Relaxed crystal structures

Bi2InTe3 (I4/mmm), relaxed in r2SCAN+rVV10:
{"group": "I4/mmm", "cell": {"a": 4.508, "c": 19.054}, "sites": [["Bi", "4e", 0, 0, 0.1586], ["In", "2a", 0, 0, 0], ["Te", "2b", 0, 0, 0.5], ["Te", "4e", 0, 0, 0.3409]]}

Bi2InTe3 (P-3m1), relaxed in r2SCAN+rVV10:
{"group": "P-3m1", "cell": {"a": 4.356, "c": 24.328}, "sites": [["Bi", "2d", "1/3", "2/3", 0.0345], ["Te", "2c", 0, 0, 0.1441], ["In", "2d", "2/3", "1/3", 0.2053], ["Te", "2d", "1/3", "2/3", 0.2829], ["Bi", "2c", 0, 0, 0.3682], ["Te", "2d", "2/3", "1/3", 0.4391]]}

Bi2InTe3 (P-3m1), relaxed in r2SCAN+rVV10:
{"group": "P-3m1", "cell": {"a": 4.392, "c": 75.948}, "sites": [["In", "2c", 0, 0, 0.0183], ["Te", "2d", "1/3", "2/3", 0.0358], ["Te", "2d", "2/3", "1/3", 0.0782], ["In", "2c", 0, 0, 0.0957], ["In", "2c", 0, 0, 0.1324], ["Te", "2d", "2/3", "1/3", 0.15], ["Te", "2d", "1/3", "2/3", 0.1909], ["Bi", "2c", 0, 0, 0.2133], ["Te", "2d", "2/3", "1/3", 0.2402], ["Bi", "2d", "1/3", "2/3", 0.2669], ["Te", "2c", 0, 0, 0.2896], ["Bi", "2d", "2/3", "1/3", 0.3247], ["Bi", "2d", "1/3", "2/3", 0.3466], ["Te", "2c", 0, 0, 0.3817], ["Bi", "2d", "2/3", "1/3", 0.4044], ["Te", "2d", "1/3", "2/3", 0.4311], ["Bi", "2c", 0, 0, 0.458], ["Te", "2d", "2/3", "1/3", 0.4805]]}

Bi2InTe3 (R-3m), relaxed in r2SCAN+rVV10:
{"group": "R-3m", "cell": {"a": 4.45, "c": 75.761}, "sites": [["Bi", "6c", 0, 0, 0.3441], ["Te", "6c", 0, 0, 0.0454], ["Bi", "6c", 0, 0, 0.7346], ["Te", "6c", 0, 0, 0.4264], ["In", "6c", 0, 0, 0.4624], ["Te", "6c", 0, 0, 0.1459]]}

Bi2InTe3 (P-3m1), relaxed in r2SCAN+rVV10:
{"group": "P-3m1", "cell": {"a": 4.475, "c": 69.369}, "sites": [["Bi", "2d", "1/3", "2/3", 0.0117], ["Te", "2c", 0, 0, 0.0489], ["Bi", "2d", "2/3", "1/3", 0.073], ["Te", "2d", "1/3", "2/3", 0.102], ["In", "2c", 0, 0, 0.1268], ["Te", "2d", "2/3", "1/3", 0.1567], ["Bi", "2d", "1/3", "2/3", 0.1816], ["Te", "2c", 0, 0, 0.2102], ["In", "2d", "2/3", "1/3", 0.2353], ["Te", "2d", "1/3", "2/3", 0.2648], ["Bi", "2c", 0, 0, 0.29], ["Te", "2d", "2/3", "1/3", 0.3181], ["Bi", "2d", "1/3", "2/3", 0.3468], ["Te", "2c", 0, 0, 0.3716], ["In", "2d", "2/3", "1/3", 0.4015], ["Te", "2d", "1/3", "2/3", 0.426], ["Bi", "2c", 0, 0, 0.4555], ["Te", "2d", "2/3", "1/3", 0.4792]]}

BiInTe (P21/m), no spin, relaxed in r2SCAN+rVV10:
{"group": "P2_1/m", "cell": {"a": 7.309, "b": 4.338, "c": 14.714, "beta": 94.02}, "sites": [["Bi", "2e", 0.131, 0.25, 0.089], ["Bi", "2e", 0.4208, 0.75, 0.0969], ["In", "2e", 0.0634, 0.25, 0.2812], ["In", "2e", 0.5254, 0.75, 0.2918], ["Te", "2e", 0.3945, 0.25, 0.3942], ["Te", "2e", 0.8935, 0.75, 0.3676]]}

Bi2InTe3 (R-3m), relaxed in r2SCAN+rVV10:
{"group": "R-3m", "cell": {"a": 4.386, "c": 229.197}, "sites": [["In", "6c", 0, 0, 0.0061], ["Te", "6c", 0, 0, 0.3453], ["Bi", "6c", 0, 0, 0.6912], ["Bi", "6c", 0, 0, 0.0317], ["Te", "6c", 0, 0, 0.3776], ["In", "6c", 0, 0, 0.7169], ["In", "6c", 0, 0, 0.729], ["Te", "6c", 0, 0, 0.4015], ["Te", "6c", 0, 0, 0.0817], ["Bi", "6c", 0, 0, 0.7558], ["Te", "6c", 0, 0, 0.4314], ["Bi", "6c", 0, 0, 0.107], ["Te", "6c", 0, 0, 0.7811], ["Te", "6c", 0, 0, 0.4607], ["Bi", "6c", 0, 0, 0.1349], ["Te", "6c", 0, 0, 0.8105], ["Bi", "6c", 0, 0, 0.486], ["Te", "6c", 0, 0, 0.1602]]}

Bi2InTe3 (P3m1), relaxed in r2SCAN+rVV10:
{"group": "P3m1", "cell": {"a": 4.376, "c": 37.57}, "sites": [["Te", "1a", 0, 0, 0], ["In", "1b", "1/3", "2/3", 0.0358], ["In", "1b", "1/3", "2/3", 0.1099], ["Te", "1a", 0, 0, 0.1457], ["Te", "1c", "2/3", "1/3", 0.2287], ["Bi", "1b", "1/3", "2/3", 0.2744], ["Te", "1a", 0, 0, 0.3291], ["Bi", "1c", "2/3", "1/3", 0.3833], ["Te", "1b", "1/3", "2/3", 0.4295], ["Bi", "1a", 0, 0, 0.5012], ["Bi", "1c", "2/3", "1/3", 0.5458], ["Te", "1b", "1/3", "2/3", 0.616], ["Bi", "1a", 0, 0, 0.6631], ["Te", "1c", "2/3", "1/3", 0.7167], ["In", "1b", "1/3", "2/3", 0.7658], ["Te", "1a", 0, 0, 0.8134], ["Bi", "1c", "2/3", "1/3", 0.8685], ["Te", "1b", "1/3", "2/3", 0.9144]]}

Bi2InTe3 (P-3m1), relaxed in r2SCAN+rVV10:
{"group": "P-3m1", "cell": {"a": 4.386, "c": 152.651}, "sites": [["Te", "2d", "1/3", "2/3", 0.0111], ["In", "2d", "2/3", "1/3", 0.0198], ["In", "2d", "2/3", "1/3", 0.0381], ["Te", "2d", "1/3", "2/3", 0.0468], ["Te", "2c", 0, 0, 0.0685], ["In", "2d", "1/3", "2/3", 0.0773], ["In", "2d", "1/3", "2/3", 0.0955], ["Te", "2c", 0, 0, 0.1043], ["Te", "2d", "2/3", "1/3", 0.1259], ["In", "2c", 0, 0, 0.1347], ["In", "2c", 0, 0, 0.1529], ["Te", "2d", "2/3", "1/3", 0.1617], ["Te", "2d", "1/3", "2/3", 0.1821], ["Bi", "2c", 0, 0, 0.1933], ["Te", "2d", "2/3", "1/3", 0.2067], ["Bi", "2d", "1/3", "2/3", 0.22], ["Te", "2c", 0, 0, 0.2313], ["Bi", "2d", "2/3", "1/3", 0.2488], ["Bi", "2d", "1/3", "2/3", 0.2597], ["Te", "2c", 0, 0, 0.2772], ["Bi", "2d", "2/3", "1/3", 0.2886], ["Te", "2d", "1/3", "2/3", 0.3019], ["Bi", "2c", 0, 0, 0.3153], ["Te", "2d", "2/3", "1/3", 0.3265], ["Te", "2d", "1/3", "2/3", 0.3459], ["Bi", "2c", 0, 0, 0.3571], ["Te", "2d", "2/3", "1/3", 0.3705], ["Bi", "2d", "1/3", "2/3", 0.3838], ["Te", "2c", 0, 0, 0.3951], ["Bi", "2d", "2/3", "1/3", 0.4126], ["Bi", "2d", "1/3", "2/3", 0.4236], ["Te", "2c", 0, 0, 0.4411], ["Bi", "2d", "2/3", "1/3", 0.4524], ["Te", "2d", "1/3", "2/3", 0.4657], ["Bi", "2c", 0, 0, 0.4791], ["Te", "2d", "2/3", "1/3", 0.4903]]}

Bi2InTe3 (C2/m), relaxed in r2SCAN+rVV10:
{"group": "C2/m", "cell": {"a": 18.947, "b": 4.397, "c": 13.01, "beta": 106.59}, "sites": [["In", "4i", 0.9988, 0, 0.8931], ["Bi", "4i", 0.2947, 0, 0.8664], ["Bi", "4i", 0.8, 0, 0.5614], ["Te", "4i", 0.8444, 0, 0.0533], ["Te", "4i", 0.7109, 0, 0.7096], ["Te", "4i", 0.4312, 0, 0.7646]]}

In2Te3 (R-3m), no spin, relaxed in r2SCAN+rVV10:
{"group": "R-3m", "cell": {"a": 4.265, "c": 29.464}, "sites": [["In", "6c", 0, 0, 0.3998], ["Te", "3a", 0, 0, 0], ["Te", "6c", 0, 0, 0.2163]]}

Bi2InTe3 (P2/m), relaxed in r2SCAN+rVV10:
{"group": "P2/m", "cell": {"a": 7.542, "b": 4.358, "c": 24.372, "beta": 89.89}, "sites": [["Bi", "2m", 0.002, 0, 0.3722], ["Bi", "2m", 0.3361, 0, 0.9642], ["Bi", "2n", 0.1662, 0.5, 0.7892], ["Bi", "2n", 0.1688, 0.5, 0.0331], ["In", "2m", 0.3367, 0, 0.2111], ["In", "2n", 0.4996, 0.5, 0.3719], ["Te", "2m", 0.0097, 0, 0.1427], ["Te", "2m", 0.3422, 0, 0.436], ["Te", "2m", 0.3507, 0, 0.7077], ["Te", "2n", 0.1733, 0.5, 0.5611], ["Te", "2n", 0.1871, 0.5, 0.2881], ["Te", "2n", 0.4939, 0.5, 0.1449]]}
